Relaxed structures: P4/nmm BaHI(001) on Ia-3 In2O3(100)

5 cells of BaHI(001) on 1 of In2O3(100), with [2-10] along [001]; the film is strained by −3.7% and −3.7% in the plane and +6.0% along its normal. The learned potential PET-MAD placed the film on the substrate, for up to three pairs of terminations. DFT then relaxed up to 6 Å on each side of the interface, with the rest of the substrate held and the rest of the film rigid, and the same atoms of each slab alone.

The interface (30 Ba, 30 H, 30 I, 64 In and 96 O atoms), relaxed in r2SCAN+rVV10:
250
Lattice="10.1503 0 0 0 10.1503 0 0 0 60.48" pbc="T T F"
O 6.409 3.886 7.377
O 8.836 6.259 7.376
In 5.575 2.577 8.585
In 7.619 5.078 8.609
In 9.663 7.572 8.586
In 2.544 0 9.138
O 3.721 1.761 9.279
O 1.368 8.387 9.277
O 6.556 1.081 9.644
O 8.963 3.626 9.62
O 6.267 6.527 9.617
O 8.681 9.07 9.64
O 1.162 1.143 10.124
O 3.92 9.009 10.129
O 6.185 3.774 10.227
O 9.039 6.376 10.224
In 7.704 2.471 10.889
In 7.526 7.684 10.887
In 5.189 0.315 10.991
In 2.545 2.448 11.041
In 2.536 7.704 11.041
In 10.041 9.839 10.99
In 9.93 4.764 11.072
In 5.3 5.39 11.069
O 3.901 3.886 11.904
O 1.177 6.267 11.906
O 9.044 1.218 11.99
O 6.186 8.935 11.991
O 1.169 3.529 12.244
O 3.909 6.622 12.244
O 3.561 1.08 12.296
O 1.516 9.072 12.296
O 6.309 1.545 12.448
O 8.54 3.906 12.423
O 6.691 6.246 12.422
O 8.921 8.608 12.447
In 7.613 0.001 13.207
In 2.538 5.075 13.152
In 4.769 2.532 13.51
In 9.796 2.534 13.527
In 0.306 7.62 13.511
In 5.43 7.617 13.526
In 2.538 0 13.87
In 7.613 5.076 13.9
O 1.201 1.568 14.628
O 6.276 3.507 14.628
O 8.949 6.643 14.628
O 3.874 8.582 14.628
O 8.582 1.111 14.718
O 3.507 3.964 14.718
O 1.568 6.186 14.718
O 6.643 9.04 14.718
O 3.964 1.201 15.085
O 9.04 3.874 15.085
O 6.186 6.276 15.085
O 1.111 8.949 15.085
In 0 0.34 16.055
In 2.538 2.538 16.055
In 7.613 2.538 16.055
In 5.075 4.735 16.055
In 0 5.415 16.055
In 2.538 7.613 16.055
In 7.613 7.613 16.055
In 5.075 9.81 16.055
O 6.186 1.201 17.025
O 1.111 3.874 17.025
O 3.964 6.276 17.025
O 9.04 8.949 17.025
O 1.568 1.111 17.392
O 6.643 3.964 17.392
O 8.582 6.186 17.392
O 3.507 9.04 17.392
O 8.949 1.568 17.482
O 3.874 3.507 17.482
O 1.201 6.643 17.482
O 6.276 8.582 17.482
In 7.613 0 18.252
In 2.538 5.075 18.252
In 0.34 2.538 18.593
In 5.415 2.538 18.593
In 4.735 7.613 18.593
In 9.81 7.613 18.593
In 2.538 0 18.933
In 7.613 5.075 18.933
O 3.874 1.568 19.703
O 8.949 3.507 19.703
O 6.276 6.643 19.703
O 1.201 8.582 19.703
O 6.643 1.111 19.794
O 1.568 3.964 19.794
O 3.507 6.186 19.794
O 8.582 9.04 19.794
O 1.111 1.201 20.161
O 6.186 3.874 20.161
O 9.04 6.276 20.161
O 3.964 8.949 20.161
In 5.075 0.34 21.13
In 2.538 2.538 21.13
In 7.613 2.538 21.13
In 0 4.735 21.13
In 5.075 5.415 21.13
In 2.538 7.613 21.13
In 7.613 7.613 21.13
In 0 9.81 21.13
O 9.04 1.201 22.1
O 3.964 3.874 22.1
O 1.111 6.276 22.1
O 6.186 8.949 22.1
O 3.507 1.111 22.467
O 8.582 3.964 22.467
O 6.643 6.186 22.467
O 1.568 9.04 22.467
O 6.276 1.568 22.557
O 1.201 3.507 22.557
O 3.874 6.643 22.557
O 8.949 8.582 22.557
In 2.538 5.075 23.294
In 7.612 10.148 23.307
In 4.72 2.522 23.659
In 9.847 2.53 23.681
In 0.357 7.632 23.661
In 5.379 7.621 23.685
In 2.542 -0.001 24.001
In 7.614 5.078 24.039
O 8.633 1.083 24.836
O 1.242 1.56 24.763
O 3.474 3.904 24.771
O 1.608 6.251 24.77
O 3.841 8.595 24.768
O 6.244 3.512 24.927
O 8.977 6.643 24.923
O 6.59 9.068 24.853
O 4.011 1.186 25.21
O 1.081 8.966 25.206
O 8.982 3.897 25.28
O 6.246 6.257 25.288
In 7.576 2.39 26.109
In 4.875 4.76 26.114
In 0.197 5.396 26.101
In 7.641 7.755 26.128
In 0.081 0.356 26.236
In 2.666 2.443 26.301
In 2.422 7.709 26.303
In 5.003 9.801 26.254
O 1.198 3.832 26.959
O 3.894 6.331 26.977
O 6.284 1.071 27.139
O 8.964 9.068 27.103
O 1.507 1.127 27.573
O 3.922 3.605 27.575
O 1.146 6.552 27.563
O 3.581 9.021 27.576
O 8.85 1.784 27.676
O 6.417 8.363 27.762
In 7.642 10.146 28.26
In 2.519 5.076 28.45
In 0.417 2.623 28.511
In 4.654 7.531 28.553
O 1.067 4.068 29.741
O 3.899 6.093 29.753
I 9.286 0.722 30.748
I 7.495 5.012 30.729
I 5.569 9.245 30.932
I 3.624 2.744 31.101
I 1.207 7.299 31.097
Ba 0.455 4.062 32.182
Ba 4.383 5.997 32.208
Ba 2.413 10.092 32.538
Ba 6.526 2.045 32.593
Ba 8.44 7.98 32.597
H 1.311 1.953 33.777
H 8.584 3.003 33.82
H 2.406 5.021 33.765
H 6.405 7.014 33.847
H 3.483 8.088 33.815
H 4.495 0.898 33.899
H 5.489 4.038 33.865
H 9.492 5.991 33.861
H 0.312 9.159 33.882
H 7.499 10.098 33.872
Ba 3.408 3.012 35.156
Ba 1.41 7.03 35.161
Ba 9.523 0.991 35.332
Ba 7.489 5.015 35.28
Ba 5.45 9.048 35.314
I 6.471 1.974 36.65
I 0.381 4.004 36.65
I 4.441 6.034 36.65
I 8.502 8.064 36.65
I 2.411 10.095 36.65
I 9.516 0.96 39.166
I 3.426 2.99 39.166
I 7.486 5.02 39.166
I 1.396 7.05 39.166
I 5.456 9.08 39.166
Ba 6.471 1.975 40.578
Ba 0.381 4.005 40.578
Ba 4.441 6.036 40.578
Ba 8.501 8.066 40.578
Ba 2.411 10.096 40.578
H 4.441 0.962 41.99
H 1.398 1.976 41.99
H 8.501 2.992 41.99
H 5.458 4.006 41.99
H 2.411 5.022 41.99
H 9.518 6.036 41.99
H 6.471 7.052 41.99
H 3.428 8.066 41.99
H 0.381 9.082 41.99
H 7.488 10.096 41.99
Ba 9.517 0.961 43.404
Ba 3.427 2.991 43.404
Ba 7.487 5.022 43.404
Ba 1.397 7.052 43.404
Ba 5.457 9.082 43.404
I 6.471 1.974 44.813
I 0.381 4.004 44.813
I 4.441 6.034 44.813
I 8.502 8.064 44.813
I 2.411 10.095 44.813
I 9.516 0.96 47.33
I 3.426 2.99 47.33
I 7.486 5.02 47.33
I 1.396 7.05 47.33
I 5.456 9.08 47.33
Ba 6.469 1.977 48.714
Ba 0.379 4.007 48.714
Ba 4.439 6.037 48.714
Ba 8.499 8.067 48.714
Ba 2.409 10.097 48.714
H 4.441 0.962 50.13
H 1.395 1.974 50.13
H 8.501 2.992 50.13
H 5.455 4.004 50.13
H 2.411 5.022 50.13
H 9.515 6.034 50.13
H 6.471 7.052 50.13
H 3.425 8.064 50.13
H 0.381 9.082 50.13
H 7.485 10.095 50.13
Ba 9.52 0.964 51.525
Ba 3.43 2.994 51.525
Ba 7.49 5.024 51.525
Ba 1.4 7.054 51.525
Ba 5.46 9.084 51.525
I 6.475 1.976 53.054
I 0.385 4.006 53.054
I 4.445 6.036 53.054
I 8.505 8.066 53.054
I 2.415 10.096 53.054

The strained slab of P4/nmm BaHI(001) alone (30 Ba, 30 H and 30 I atoms), relaxed in r2SCAN+rVV10:
90
Lattice="10.1503 0 0 0 10.1503 0 0 0 35.84" pbc="T T F"
I 9.523 0.973 6.88
I 3.433 3.003 6.88
I 7.493 5.033 6.88
I 1.403 7.063 6.88
I 5.463 9.093 6.88
Ba 6.478 1.99 8.371
Ba 0.388 4.019 8.371
Ba 4.448 6.05 8.371
Ba 8.508 8.08 8.371
Ba 2.418 10.11 8.371
H 4.447 0.973 9.785
H 1.402 1.988 9.784
H 8.507 3.003 9.785
H 5.462 4.018 9.784
H 2.417 5.033 9.785
H 9.523 6.048 9.784
H 6.477 7.063 9.785
H 3.432 8.078 9.784
H 0.387 9.093 9.785
H 7.492 10.108 9.784
Ba 9.523 0.974 11.19
Ba 3.432 3.004 11.19
Ba 7.493 5.034 11.19
Ba 1.402 7.064 11.19
Ba 5.462 9.094 11.19
I 6.478 1.988 12.584
I 0.387 4.018 12.584
I 4.448 6.048 12.584
I 8.508 8.078 12.584
I 2.417 10.108 12.584
I 9.522 0.974 15.1
I 3.432 3.004 15.1
I 7.492 5.034 15.1
I 1.402 7.064 15.1
I 5.462 9.094 15.1
Ba 6.478 1.989 16.512
Ba 0.387 4.019 16.512
Ba 4.448 6.049 16.512
Ba 8.508 8.079 16.512
Ba 2.417 10.11 16.512
H 4.447 0.975 17.924
H 1.404 1.99 17.924
H 8.507 3.005 17.924
H 5.464 4.02 17.924
H 2.417 5.035 17.924
H 9.524 6.05 17.924
H 6.477 7.066 17.924
H 3.434 8.08 17.924
H 0.387 9.096 17.924
H 7.494 10.11 17.924
Ba 9.523 0.975 19.337
Ba 3.433 3.005 19.337
Ba 7.493 5.035 19.337
Ba 1.403 7.065 19.337
Ba 5.463 9.095 19.337
I 6.478 1.988 20.747
I 0.387 4.018 20.747
I 4.448 6.048 20.747
I 8.508 8.078 20.747
I 2.417 10.108 20.747
I 9.522 0.974 23.263
I 3.432 3.004 23.263
I 7.492 5.034 23.263
I 1.402 7.064 23.263
I 5.462 9.094 23.263
Ba 6.475 1.991 24.648
Ba 0.385 4.021 24.648
Ba 4.445 6.051 24.648
Ba 8.505 8.081 24.648
Ba 2.415 10.111 24.648
H 4.448 0.976 26.064
H 1.401 1.988 26.063
H 8.508 3.006 26.064
H 5.461 4.018 26.063
H 2.417 5.036 26.064
H 9.521 6.048 26.063
H 6.478 7.066 26.064
H 3.431 8.078 26.063
H 0.387 9.096 26.064
H 7.491 10.108 26.063
Ba 9.526 0.978 27.458
Ba 3.436 3.008 27.458
Ba 7.496 5.038 27.458
Ba 1.406 7.068 27.458
Ba 5.466 9.098 27.458
I 6.482 1.99 28.988
I 0.391 4.02 28.988
I 4.452 6.05 28.988
I 8.512 8.08 28.988
I 2.422 10.11 28.988

The interface (30 Ba, 30 H, 30 I, 64 In and 96 O atoms), relaxed in r2SCAN+rVV10:
250
Lattice="10.1503 0 0 0 10.1503 0 0 0 60.48" pbc="T T F"
O 9.063 6.175 7.473
In 9.81 7.582 8.681
In 8.007 5.124 8.89
In 4.911 7.549 8.999
O 1.586 8.314 9.124
In 2.464 0.05 9.213
O 6.762 7.004 9.233
O 3.758 1.6 9.578
O 9.254 3.575 9.688
O 6.848 0.972 9.772
O 3.711 6.112 9.778
O 8.887 9.05 9.769
O 6.502 4.15 9.961
O 4.014 9.008 10.079
O 1.096 1.173 10.222
O 9.12 6.37 10.352
In 7.719 2.528 10.799
In 5.231 0.528 10.913
In 2.558 7.486 11.026
In 2.567 2.405 11.144
In 5.186 5.231 11.112
In 7.685 7.775 11.076
In 10.044 4.728 11.224
In 10.078 9.917 11.197
O 3.969 3.799 12.015
O 1.167 6.225 12.034
O 6.163 8.992 11.994
O 9.011 1.278 12.086
O 6.661 6.248 12.332
O 1.588 8.976 12.279
O 3.58 1.018 12.394
O 1.238 3.496 12.387
O 6.303 1.668 12.455
O 8.538 3.937 12.457
O 3.912 6.586 12.48
O 8.939 8.676 12.611
In 7.537 0.091 13.257
In 2.576 5.068 13.266
In 4.767 2.494 13.614
In 9.784 2.545 13.612
In 0.34 7.61 13.595
In 5.429 7.638 13.563
In 7.593 5.089 13.93
In 2.547 10.12 13.92
O 1.201 1.568 14.693
O 6.276 3.507 14.693
O 8.949 6.643 14.693
O 3.874 8.582 14.693
O 8.582 1.111 14.783
O 3.507 3.964 14.783
O 1.568 6.186 14.783
O 6.643 9.04 14.783
O 3.964 1.201 15.15
O 9.04 3.874 15.15
O 6.186 6.276 15.15
O 1.111 8.949 15.15
In 0 0.34 16.12
In 2.538 2.538 16.12
In 7.613 2.538 16.12
In 5.075 4.735 16.12
In 0 5.415 16.12
In 2.538 7.613 16.12
In 7.613 7.613 16.12
In 5.075 9.81 16.12
O 6.186 1.201 17.089
O 1.111 3.874 17.089
O 3.964 6.276 17.089
O 9.04 8.949 17.089
O 1.568 1.111 17.456
O 8.949 1.568 17.547
O 3.874 3.507 17.547
O 6.643 3.964 17.456
O 8.582 6.186 17.456
O 1.201 6.643 17.547
O 6.276 8.582 17.547
O 3.507 9.04 17.456
In 7.613 0 18.317
In 2.538 5.075 18.317
In 0.34 2.538 18.657
In 5.415 2.538 18.657
In 4.735 7.613 18.657
In 9.81 7.613 18.657
In 2.538 0 18.997
In 7.613 5.075 18.997
O 3.874 1.568 19.768
O 8.949 3.507 19.768
O 6.276 6.643 19.768
O 1.201 8.582 19.768
O 6.643 1.111 19.858
O 1.568 3.964 19.858
O 3.507 6.186 19.858
O 8.582 9.04 19.858
O 1.111 1.201 20.225
O 6.186 3.874 20.225
O 9.04 6.276 20.225
O 3.964 8.949 20.225
In 5.075 0.34 21.195
In 2.538 2.538 21.195
In 7.613 2.538 21.195
In 0 4.735 21.195
In 5.075 5.415 21.195
In 2.538 7.613 21.195
In 7.613 7.613 21.195
In 0 9.81 21.195
O 9.04 1.201 22.164
O 3.964 3.874 22.164
O 1.111 6.276 22.164
O 6.186 8.949 22.164
O 3.507 1.111 22.532
O 8.582 3.964 22.532
O 6.643 6.186 22.532
O 1.568 9.04 22.532
O 6.276 1.568 22.622
O 1.201 3.507 22.622
O 3.874 6.643 22.622
O 8.949 8.582 22.622
In 7.6 0.03 23.399
In 2.554 5.07 23.389
In 4.723 2.509 23.744
In 9.815 2.544 23.722
In 0.367 7.606 23.714
In 5.384 7.648 23.717
In 7.574 5.081 24.061
In 2.619 10.053 24.06
O 1.21 1.472 24.698
O 6.247 3.535 24.831
O 3.478 3.902 24.933
O 1.598 6.208 24.88
O 8.92 6.664 24.947
O 3.846 8.482 24.867
O 6.574 9.129 24.901
O 8.571 1.179 25.036
O 1.137 8.868 25.244
O 4.007 1.137 25.296
O 9.005 3.929 25.291
O 6.187 6.319 25.285
In 0.074 0.23 26.133
In 0.1 5.442 26.127
In 2.5 2.374 26.196
In 4.977 4.846 26.214
In 7.567 7.752 26.161
In 7.601 2.645 26.284
In 4.906 9.632 26.436
In 2.458 7.667 26.545
O 1.036 3.793 27.016
O 9.024 9.011 27.121
O 6.15 1.149 27.282
O 3.74 6.092 27.29
O 1.322 1.119 27.514
O 6.549 4.07 27.532
O 3.316 9.189 27.619
O 3.666 3.331 27.726
O 0.957 6.53 27.693
O 6.358 8.519 27.68
O 8.564 1.847 28.239
In 7.645 10.076 28.179
In 2.312 4.99 28.308
In 5.399 2.655 28.429
In 0.346 2.538 28.596
O 1.481 3.763 29.82
I 8.617 4.688 30.891
I 2.893 6.774 30.929
I 6.903 8.9 30.928
I 0.704 0.498 31.007
I 4.89 2.62 31.159
Ba 1.674 3.705 32.243
Ba 9.894 7.651 32.321
Ba 3.784 9.724 32.373
Ba 7.928 1.655 32.55
Ba 5.824 5.761 32.477
H 5.822 0.625 33.816
H 2.827 1.616 33.752
H 3.826 4.656 33.784
H 0.719 5.721 33.8
H 7.862 6.756 33.812
H 4.836 7.783 33.823
H 1.769 8.704 33.777
H 8.899 9.698 33.835
H 9.895 2.67 33.86
H 6.81 3.683 33.858
Ba 0.783 0.613 35.18
Ba 8.884 4.698 35.233
Ba 2.773 6.694 35.188
Ba 4.79 2.651 35.252
Ba 6.859 8.754 35.264
I 7.863 1.638 36.625
I 1.773 3.668 36.625
I 5.833 5.698 36.625
I 9.893 7.728 36.625
I 3.803 9.758 36.625
I 0.757 0.623 39.142
I 4.818 2.653 39.142
I 8.878 4.683 39.142
I 2.788 6.714 39.142
I 6.848 8.743 39.142
Ba 7.863 1.639 40.553
Ba 1.773 3.669 40.553
Ba 5.833 5.699 40.553
Ba 9.893 7.729 40.553
Ba 3.803 9.759 40.553
H 5.832 0.625 41.966
H 2.789 1.639 41.966
H 9.892 2.655 41.966
H 6.85 3.669 41.966
H 3.802 4.685 41.966
H 0.759 5.699 41.966
H 7.862 6.715 41.966
H 4.819 7.729 41.966
H 1.772 8.745 41.966
H 8.88 9.759 41.966
Ba 0.758 0.625 43.379
Ba 4.818 2.655 43.379
Ba 8.879 4.685 43.379
Ba 2.788 6.715 43.379
Ba 6.848 8.745 43.379
I 7.863 1.638 44.788
I 1.773 3.668 44.788
I 5.833 5.698 44.788
I 9.893 7.728 44.788
I 3.803 9.758 44.788
I 0.757 0.623 47.305
I 4.818 2.653 47.305
I 8.878 4.683 47.305
I 2.788 6.714 47.305
I 6.848 8.743 47.305
Ba 7.861 1.641 48.69
Ba 1.77 3.671 48.69
Ba 5.831 5.701 48.69
Ba 9.891 7.731 48.69
Ba 3.8 9.761 48.69
H 5.833 0.625 50.105
H 2.786 1.638 50.105
H 9.893 2.656 50.105
H 6.846 3.668 50.105
H 3.803 4.686 50.105
H 0.756 5.698 50.105
H 7.863 6.716 50.105
H 4.816 7.728 50.105
H 1.773 8.746 50.105
H 8.877 9.758 50.105
Ba 0.761 0.628 51.5
Ba 4.822 2.658 51.5
Ba 8.882 4.688 51.5
Ba 2.791 6.718 51.5
Ba 6.852 8.748 51.5
I 7.867 1.639 53.03
I 1.777 3.669 53.03
I 5.837 5.699 53.03
I 9.897 7.729 53.03
I 3.807 9.76 53.03
